Relaxed structures from a DFT study of a vacancy of Te in free-standing monolayer 2H-MoTe2

They can include metastable forms and reference structures, such as a clean host or a free molecule. Learned potentials proposed many of the starting structures, and made any amorphous part.

A slab (Mo36Te71, charge +1, net moment 1 μB), relaxed in r2SCAN+rVV10:
107
Lattice="21.2375 0 0 -10.6187 18.3922 0 0 0 20" pbc="T T F"
Te -0.002 2.045 8.048
Te 3.512 2.077 8.269
Te 7.072 2.051 8.329
Te 10.617 2.051 8.349
Te 14.166 2.054 8.325
Te 17.724 2.075 8.258
Te -1.784 5.073 8.259
Te 1.784 5.066 8.266
Te 5.31 5.111 8.321
Te 15.923 5.112 8.322
Te -3.544 8.164 8.325
Te -0.002 8.166 8.305
Te 3.545 8.164 8.328
Te -5.317 11.237 8.348
Te -1.772 11.236 8.334
Te 1.774 11.234 8.333
Te -7.089 14.309 8.328
Te -3.545 14.303 8.334
Te -0.001 14.306 8.336
Te 3.547 14.306 8.332
Te 7.092 14.306 8.328
Te 10.617 14.303 8.322
Te -8.89 17.378 8.268
Te -5.317 17.375 8.302
Te -1.771 17.377 8.334
Te 1.773 17.375 8.333
Te 5.316 17.377 8.306
Te 8.893 17.38 8.263
Te 8.849 5.113 8.353
Te 12.388 5.11 8.353
Te 7.082 8.171 8.354
Te 10.618 8.175 8.361
Te 14.157 8.176 8.353
Te 5.314 11.237 8.351
Te 8.853 11.24 8.353
Te 12.387 11.238 8.353
Mo 17.754 0.03 10.048
Mo 0 0.184 9.982
Mo -1.62 2.98 9.973
Mo 1.608 2.972 9.985
Mo 0.002 6.07 10.048
Mo 3.491 0.029 10.051
Mo 7.057 0.004 10.117
Mo 10.621 0.002 10.134
Mo 14.175 0.013 10.116
Mo 5.278 3.071 10.106
Mo 8.832 3.067 10.141
Mo 12.403 3.061 10.14
Mo 15.967 3.067 10.101
Mo 3.522 6.099 10.104
Mo 7.065 6.12 10.144
Mo 14.167 6.127 10.142
Mo 17.714 6.098 10.102
Mo -5.298 9.186 10.14
Mo -1.771 9.176 10.116
Mo 1.766 9.172 10.116
Mo 5.304 9.183 10.141
Mo -7.087 12.277 10.141
Mo -3.542 12.258 10.133
Mo 0.004 12.254 10.127
Mo 3.537 12.264 10.134
Mo 7.087 12.273 10.141
Mo 10.622 12.277 10.143
Mo -5.324 15.343 10.117
Mo -1.778 15.333 10.128
Mo 1.777 15.328 10.127
Mo 5.329 15.34 10.116
Mo 8.869 15.361 10.103
Mo 12.368 15.353 10.105
Mo 10.62 6.129 10.155
Mo 8.845 9.199 10.155
Mo 12.39 9.196 10.155
Te 3.388 2.051 11.84
Te 17.853 2.051 11.838
Te -1.7 4.973 11.837
Te 1.697 4.971 11.842
Te -8.931 17.499 11.839
Te 8.933 17.503 11.842
Te 7.032 2.042 11.918
Te 10.618 2.044 11.931
Te 14.208 2.046 11.917
Te 5.273 5.09 11.924
Te 8.838 5.103 11.944
Te 12.401 5.1 11.942
Te 15.961 5.09 11.917
Te -3.516 8.131 11.917
Te -0.003 8.101 11.882
Te 3.516 8.134 11.917
Te 7.068 8.166 11.944
Te 14.172 8.169 11.942
Te -5.31 11.241 11.931
Te -1.766 11.221 11.918
Te 1.768 11.218 11.92
Te 5.307 11.241 11.929
Te 8.851 11.255 11.944
Te 12.389 11.253 11.943
Te -7.101 14.348 11.918
Te -3.555 14.316 11.919
Te 0 14.306 11.919
Te 3.558 14.319 11.92
Te 7.104 14.346 11.917
Te 10.617 14.346 11.922
Te -5.372 17.406 11.886
Te -1.787 17.38 11.919
Te 1.79 17.377 11.918
Te 5.373 17.41 11.88
Te 10.618 8.175 11.952

A slab (Mo36Te71, charge +1, net moment 3 μB), relaxed in rev-vdW-DF2:
107
Lattice="21.2289 0 0 -10.6145 18.3848 0 0 0 20" pbc="T T F"
Te 7.179 1.946 8.101
Te 17.753 2.09 8.121
Te -1.799 5.2 8.098
Te 3.505 8.308 8.101
Te -8.779 17.291 8.098
Te 8.917 17.394 8.121
Te 3.592 1.847 8.17
Te 10.644 2.037 8.209
Te 14.176 2.06 8.172
Te 8.768 5.075 8.193
Te 12.351 5.109 8.18
Te 15.911 5.108 8.227
Te 1.627 5.252 8.17
Te 7.009 8.12 8.193
Te 10.57 8.145 8.205
Te -3.565 8.207 8.187
Te 14.125 8.168 8.183
Te -0.02 8.284 8.182
Te -5.316 11.23 8.187
Te 8.831 11.206 8.18
Te 12.367 11.213 8.183
Te -1.774 11.271 8.18
Te 1.771 11.311 8.179
Te 5.317 11.264 8.209
Te -7.058 14.258 8.187
Te -3.51 14.277 8.18
Te 0.038 14.321 8.19
Te 3.577 14.339 8.176
Te 7.103 14.311 8.172
Te 10.61 14.29 8.227
Te -5.219 17.29 8.182
Te -1.702 17.327 8.179
Te 1.823 17.377 8.176
Te 5.091 4.982 8.309
Te 5.401 17.418 8.251
Mo 14.171 0.047 10
Mo 17.874 0.106 10
Te 0.411 2.28 10
Mo 5.472 2.748 10
Mo 8.819 3.026 10
Mo 15.959 3.016 10
Mo 12.418 3.08 10
Mo 19.23 3.311 10
Mo 3 3.775 10
Mo 6.982 6.074 10
Mo 10.559 6.085 10
Mo 14.106 6.135 10
Mo -3.519 6.171 10
Mo -0.171 6.265 10
Mo 3.347 6.429 10
Mo -1.794 9.246 10
Mo 5.261 9.189 10
Mo 8.78 9.166 10
Mo 12.358 9.178 10
Mo 15.893 9.195 10
Mo 1.784 9.281 10
Mo 10.597 12.213 10
Mo 14.141 12.23 10
Mo -3.54 12.256 10
Mo 0 12.287 10
Mo 3.538 12.311 10
Mo 7.108 12.278 10
Mo -8.799 15.316 10
Mo -5.273 15.272 10
Mo -1.743 15.305 10
Mo 1.818 15.349 10
Mo 5.357 15.313 10
Mo 8.823 15.378 10
Mo 10.714 18.063 10
Mo -7.044 18.168 10
Mo -3.454 18.354 10
Mo 0.047 18.357 10
Te 5.091 4.982 11.691
Te 5.402 17.418 11.749
Te 3.593 1.847 11.83
Te 10.644 2.037 11.791
Te 14.176 2.06 11.828
Te 8.768 5.075 11.807
Te 12.351 5.109 11.82
Te 15.911 5.108 11.773
Te 1.627 5.252 11.83
Te 7.009 8.12 11.807
Te 10.57 8.145 11.795
Te -3.565 8.207 11.813
Te 14.125 8.168 11.817
Te -0.02 8.284 11.818
Te -5.316 11.23 11.813
Te 8.831 11.206 11.82
Te 12.367 11.213 11.817
Te -1.774 11.271 11.82
Te 1.771 11.311 11.821
Te 5.317 11.264 11.791
Te -7.058 14.258 11.813
Te -3.51 14.277 11.82
Te 0.038 14.321 11.81
Te 3.577 14.339 11.824
Te 7.103 14.311 11.828
Te 10.61 14.29 11.773
Te -5.219 17.29 11.817
Te -1.702 17.327 11.821
Te 1.823 17.377 11.824
Te 7.179 1.946 11.899
Te 17.753 2.09 11.88
Te -1.799 5.2 11.902
Te 3.505 8.308 11.899
Te -8.779 17.291 11.902
Te 8.917 17.394 11.88

A slab (Mo36Te71), relaxed in rev-vdW-DF2:
107
Lattice="21.2289 0 0 -10.6145 18.3848 0 0 0 20" pbc="T T F"
Te 0 2.043 8.038
Te 3.513 2.074 8.247
Te 17.717 2.074 8.248
Te -1.782 5.07 8.247
Te 1.783 5.07 8.248
Te -8.884 17.371 8.248
Te 8.885 17.371 8.248
Te 10.615 2.05 8.33
Te 7.071 2.052 8.31
Te 14.159 2.052 8.31
Te 5.311 5.11 8.304
Te 8.847 5.11 8.336
Te 12.383 5.11 8.336
Te 15.918 5.11 8.304
Te -3.543 8.162 8.31
Te 0 8.164 8.289
Te 3.543 8.162 8.31
Te 7.079 8.171 8.336
Te 10.615 8.172 8.341
Te 14.15 8.171 8.336
Te -5.312 11.233 8.33
Te -1.772 11.232 8.317
Te 1.773 11.232 8.317
Te 5.313 11.233 8.33
Te 8.847 11.234 8.336
Te 12.382 11.234 8.336
Te -7.086 14.3 8.31
Te -3.543 14.299 8.317
Te 0 14.3 8.318
Te 3.544 14.299 8.317
Te 7.087 14.3 8.311
Te 10.615 14.295 8.304
Te -5.313 17.368 8.289
Te -1.771 17.369 8.317
Te 1.772 17.369 8.317
Te 5.314 17.368 8.289
Mo 3.487 0.031 10.046
Mo 17.743 0.03 10.047
Mo 0 0.173 9.978
Mo -1.619 2.979 9.978
Mo 1.62 2.979 9.978
Mo 0 6.069 10.046
Mo 7.057 0.009 10.113
Mo 10.615 0.003 10.129
Mo 14.173 0.009 10.113
Mo 5.271 3.065 10.099
Mo 8.833 3.063 10.137
Mo 12.397 3.063 10.137
Mo 15.959 3.065 10.1
Mo -3.52 6.097 10.1
Mo 3.521 6.097 10.1
Mo 7.066 6.122 10.138
Mo 14.164 6.123 10.138
Mo -5.299 9.183 10.137
Mo -1.766 9.172 10.113
Mo 1.767 9.172 10.113
Mo 5.3 9.183 10.137
Mo -7.081 12.269 10.137
Mo -3.539 12.256 10.129
Mo 0 12.251 10.124
Mo 3.54 12.256 10.13
Mo 7.081 12.269 10.137
Mo 10.615 12.27 10.138
Mo -5.324 15.334 10.113
Mo -1.774 15.324 10.124
Mo 1.775 15.324 10.124
Mo 5.325 15.334 10.113
Mo -8.864 15.353 10.1
Mo 8.865 15.353 10.1
Mo 10.615 6.129 10.15
Mo 8.846 9.193 10.15
Mo 12.384 9.193 10.15
Te 7.029 2.044 11.926
Te 10.615 2.042 11.941
Te 14.2 2.044 11.926
Te 3.389 2.05 11.851
Te 17.841 2.05 11.852
Te -1.7 4.974 11.852
Te 1.7 4.974 11.852
Te 5.274 5.088 11.929
Te 15.955 5.088 11.929
Te -3.515 8.13 11.926
Te 0 8.099 11.893
Te 3.515 8.13 11.926
Te -5.306 11.237 11.941
Te -1.766 11.216 11.928
Te 1.767 11.216 11.928
Te 5.306 11.236 11.941
Te -7.1 14.341 11.926
Te -3.553 14.312 11.928
Te 0 14.3 11.93
Te 3.554 14.312 11.928
Te 7.101 14.341 11.926
Te 10.615 14.338 11.929
Te -5.37 17.4 11.893
Te -1.787 17.372 11.928
Te 1.788 17.372 11.928
Te 5.37 17.4 11.893
Te -8.926 17.49 11.851
Te 8.927 17.49 11.852
Te 8.834 5.101 11.952
Te 12.395 5.101 11.951
Te 7.065 8.165 11.951
Te 10.615 8.172 11.962
Te 14.165 8.165 11.951
Te 8.846 11.249 11.952
Te 12.384 11.249 11.951

A slab (Mo36Te71, charge -1, net moment 1 μB), relaxed in rev-vdW-DF2:
107
Lattice="21.2289 0 0 -10.6145 18.3848 0 0 0 20" pbc="T T F"
Te 0 2.069 8.047
Te 3.558 2.051 8.2
Te 17.67 2.051 8.2
Te -1.782 5.079 8.241
Te 1.782 5.079 8.242
Te 7.083 2.046 8.3
Te 10.614 2.045 8.321
Te 14.145 2.046 8.3
Te 5.314 5.108 8.295
Te 8.849 5.111 8.326
Te 12.38 5.111 8.326
Te 15.915 5.108 8.295
Te -3.541 8.166 8.304
Te 0 8.162 8.282
Te 3.541 8.166 8.304
Te 7.078 8.175 8.333
Te 10.614 8.178 8.341
Te 14.151 8.175 8.333
Te -5.312 11.236 8.33
Te -1.771 11.23 8.313
Te 1.771 11.229 8.313
Te 5.312 11.236 8.33
Te 8.848 11.244 8.336
Te 12.381 11.243 8.336
Te -7.086 14.308 8.308
Te -3.538 14.293 8.311
Te 0 14.294 8.314
Te 3.538 14.294 8.311
Te 7.086 14.308 8.308
Te 10.614 14.311 8.308
Te -8.884 17.387 8.255
Te -5.301 17.357 8.28
Te -1.765 17.361 8.306
Te 1.766 17.361 8.306
Te 5.302 17.358 8.28
Te 8.884 17.387 8.255
Mo 1.719 2.939 9.942
Mo 19.51 2.941 9.942
Mo 3.517 0.032 10.038
Mo 17.712 0.032 10.039
Mo 0 0.205 9.987
Mo 0 6.087 10.047
Mo 7.07 0.001 10.102
Mo 14.159 0.001 10.102
Mo 5.279 3.052 10.083
Mo 8.839 3.063 10.126
Mo 12.39 3.063 10.126
Mo 15.95 3.052 10.083
Mo 3.529 6.102 10.086
Mo 7.071 6.12 10.128
Mo 10.614 6.128 10.142
Mo 14.158 6.12 10.128
Mo 17.7 6.102 10.086
Mo -5.297 9.185 10.132
Mo -1.763 9.175 10.108
Mo 1.763 9.175 10.108
Mo 5.297 9.185 10.132
Mo 8.843 9.2 10.146
Mo 12.385 9.199 10.146
Mo 0 12.248 10.121
Mo -7.08 12.276 10.135
Mo -3.535 12.256 10.127
Mo 3.535 12.256 10.127
Mo 7.08 12.276 10.135
Mo 10.614 12.28 10.138
Mo -5.312 15.329 10.108
Mo -1.771 15.321 10.118
Mo 1.772 15.321 10.118
Mo 5.312 15.329 10.108
Mo -8.859 15.361 10.099
Mo 8.859 15.361 10.099
Mo 0 18.381 10.12
Te -1.714 4.949 11.816
Te 1.713 4.948 11.815
Te -8.916 17.511 11.846
Te 8.916 17.511 11.845
Te 3.421 2.034 11.862
Te 7.035 2.041 11.911
Te 10.614 2.038 11.93
Te 14.194 2.041 11.911
Te 17.808 2.034 11.862
Te 5.274 5.08 11.91
Te 8.835 5.099 11.943
Te 12.394 5.099 11.943
Te 15.954 5.08 11.91
Te -3.513 8.126 11.919
Te 0 8.101 11.893
Te 3.513 8.126 11.919
Te 7.063 8.163 11.942
Te 14.166 8.163 11.942
Te -5.304 11.238 11.936
Te -1.765 11.213 11.926
Te 1.765 11.213 11.926
Te 5.304 11.238 11.936
Te 8.845 11.256 11.948
Te 12.384 11.256 11.948
Te -7.096 14.348 11.923
Te -3.547 14.308 11.926
Te 0 14.297 11.925
Te 3.548 14.308 11.926
Te 7.096 14.348 11.923
Te 10.614 14.356 11.925
Te -5.355 17.394 11.885
Te -1.783 17.368 11.922
Te 1.783 17.368 11.922
Te 5.355 17.394 11.885
Te 10.614 8.174 11.953

A slab (Mo36Te71, charge -2, net moment 2 μB), relaxed in rev-vdW-DF2:
107
Lattice="21.2289 0 0 -10.6145 18.3848 0 0 0 20" pbc="T T F"
Te 0.001 2.042 8.07
Te 3.544 2.048 8.2
Te 17.687 2.048 8.202
Te -1.776 5.108 8.203
Te 1.776 5.108 8.202
Te -8.846 17.355 8.2
Te 8.846 17.356 8.2
Te 7.078 2.042 8.285
Te 10.615 2.043 8.308
Te 14.153 2.042 8.286
Te 5.305 5.105 8.279
Te 8.844 5.106 8.312
Te 12.385 5.106 8.312
Te 15.924 5.105 8.279
Te -3.538 8.172 8.286
Te 0 8.183 8.26
Te 3.538 8.172 8.286
Te 7.075 8.17 8.312
Te 10.615 8.171 8.321
Te 14.154 8.17 8.312
Te -5.308 11.235 8.308
Te -1.77 11.241 8.29
Te 1.769 11.241 8.29
Te 5.307 11.234 8.308
Te 8.845 11.237 8.312
Te 12.383 11.236 8.312
Te -7.075 14.298 8.285
Te -3.533 14.295 8.289
Te 0 14.3 8.295
Te 3.533 14.295 8.289
Te 7.074 14.298 8.286
Te 10.614 14.302 8.279
Te -5.296 17.356 8.259
Te -1.763 17.361 8.289
Te 1.764 17.361 8.29
Te 5.296 17.357 8.26
Mo 0.001 0.073 9.923
Mo -1.701 3.025 9.925
Mo 1.704 3.025 9.924
Mo 3.524 0.009 10.021
Mo 17.705 0.009 10.022
Mo 0 6.11 10.023
Mo 5.279 3.053 10.065
Mo 8.837 3.058 10.111
Mo 12.394 3.058 10.111
Mo 15.951 3.054 10.066
Mo -3.515 6.108 10.066
Mo 3.515 6.108 10.066
Mo 7.063 6.121 10.109
Mo 10.614 6.123 10.124
Mo 14.166 6.12 10.11
Mo -5.298 9.187 10.111
Mo -1.761 9.194 10.087
Mo 1.761 9.194 10.087
Mo 5.298 9.186 10.111
Mo 8.842 9.195 10.124
Mo 12.388 9.194 10.124
Mo -7.077 12.267 10.111
Mo -3.532 12.26 10.106
Mo 0 12.256 10.101
Mo 3.531 12.26 10.106
Mo 7.076 12.267 10.111
Mo 10.614 12.272 10.109
Mo -5.301 15.325 10.086
Mo -1.77 15.321 10.101
Mo 1.77 15.321 10.101
Mo 5.301 15.326 10.086
Mo -8.85 15.351 10.065
Mo 8.85 15.351 10.065
Mo -3.541 18.377 10.085
Mo 0 18.377 10.106
Mo 3.541 18.377 10.086
Te 3.399 2.042 11.82
Te 17.832 2.043 11.82
Te -1.699 4.985 11.821
Te 1.699 4.984 11.82
Te -8.915 17.485 11.819
Te 8.916 17.485 11.819
Te 7.029 2.036 11.894
Te 10.615 2.037 11.913
Te 14.2 2.036 11.894
Te 5.262 5.08 11.887
Te 8.83 5.097 11.921
Te 12.399 5.098 11.922
Te 15.967 5.081 11.888
Te -3.509 8.133 11.894
Te 0 8.12 11.868
Te 3.509 8.133 11.895
Te 7.061 8.162 11.922
Te 10.614 8.171 11.93
Te 14.168 8.162 11.922
Te -5.303 11.238 11.913
Te -1.765 11.224 11.908
Te 1.764 11.223 11.908
Te 5.302 11.237 11.913
Te 8.845 11.253 11.921
Te 12.383 11.253 11.921
Te -7.094 14.343 11.894
Te -3.546 14.309 11.908
Te 0 14.3 11.907
Te 3.546 14.308 11.908
Te 7.093 14.343 11.894
Te 10.614 14.352 11.887
Te -5.351 17.388 11.867
Te -1.782 17.366 11.907
Te 1.782 17.366 11.907
Te 5.351 17.388 11.868
